Relaxed structures from a DFT study of the reaction N2H4* → 2 NH2* on Rh(111) precovered with 3.0 CH2CHCH2 per nm²

They can include metastable forms and reference structures, such as a clean host or a free molecule. Learned potentials proposed many of the starting structures, and made any amorphous part.

A slab (C9H15Rh64), relaxed in rev-vdW-DF2 with the first 32 atoms held:
88
Lattice="10.7803 0 0 -5.3901 9.336 0 0 0 22.5" pbc="T T F"
Rh 0 1.556 6
Rh 2.695 1.556 6
Rh 5.39 1.556 6
Rh 8.085 1.556 6
Rh -1.347 3.89 6
Rh 1.347 3.89 6
Rh 4.043 3.89 6
Rh 6.738 3.89 6
Rh -2.695 6.224 6
Rh 0 6.224 6
Rh 2.695 6.224 6
Rh 5.39 6.224 6
Rh -4.043 8.558 6
Rh -1.348 8.558 6
Rh 1.348 8.558 6
Rh 4.043 8.558 6
Rh 1.347 0.778 8.2
Rh 4.043 0.778 8.2
Rh 6.738 0.778 8.2
Rh 9.433 0.778 8.2
Rh 0 3.112 8.2
Rh 2.695 3.112 8.2
Rh 5.39 3.112 8.2
Rh 8.085 3.112 8.2
Rh -1.347 5.446 8.2
Rh 1.347 5.446 8.2
Rh 4.043 5.446 8.2
Rh 6.738 5.446 8.2
Rh -2.695 7.78 8.2
Rh 0 7.78 8.2
Rh 2.695 7.78 8.2
Rh 5.39 7.78 8.2
Rh -2.695 4.672 10.346
Rh 0.006 0.008 10.361
Rh 2.692 0.005 10.385
Rh 5.392 0 10.361
Rh 8.076 0.009 10.386
Rh 1.348 2.343 10.398
Rh 4.024 2.319 10.392
Rh 6.736 2.328 10.372
Rh 9.431 2.322 10.38
Rh 0.005 4.673 10.385
Rh 2.674 4.667 10.365
Rh 5.376 4.664 10.356
Rh -4.039 7.019 10.373
Rh -1.336 7.003 10.376
Rh 1.334 7.011 10.4
Rh 4.024 7.007 10.357
Rh -0.02 1.571 12.503
Rh 5.375 1.588 12.507
Rh -1.39 3.894 12.493
Rh 4.037 3.91 12.52
Rh 6.718 3.923 12.51
Rh -2.721 6.221 12.508
Rh 2.718 6.238 12.51
Rh 5.38 6.226 12.517
Rh 4.059 8.54 12.51
Rh -1.336 8.55 12.5
Rh 1.329 3.91 12.631
Rh -4.045 8.548 12.622
Rh 1.359 8.584 12.623
Rh 2.704 1.542 12.728
Rh 8.087 1.58 12.719
Rh -0.028 6.231 12.726
C 1.864 0.922 14.738
C 7.219 1.109 14.707
C 1.045 4.258 14.695
C 0.732 5.683 14.739
C -3.863 8.839 14.7
C 1.583 9.006 14.687
C 3.194 1.424 14.809
C 8.511 1.695 14.814
C -0.59 6.203 14.797
H 6.353 1.762 14.889
H 3.999 0.707 15.01
H 1.046 1.615 14.959
H 0.219 3.612 15.028
H -1.418 5.511 14.992
H 1.563 6.356 14.977
H -3.07 8.164 15.05
H 2.434 8.406 15.044
H 9.354 1.051 15.087
H -4.841 8.585 15.127
H 3.375 2.423 15.212
H 8.592 2.731 15.155
H 2 3.999 15.169
H -0.753 7.212 15.183
H 0.638 8.708 15.16
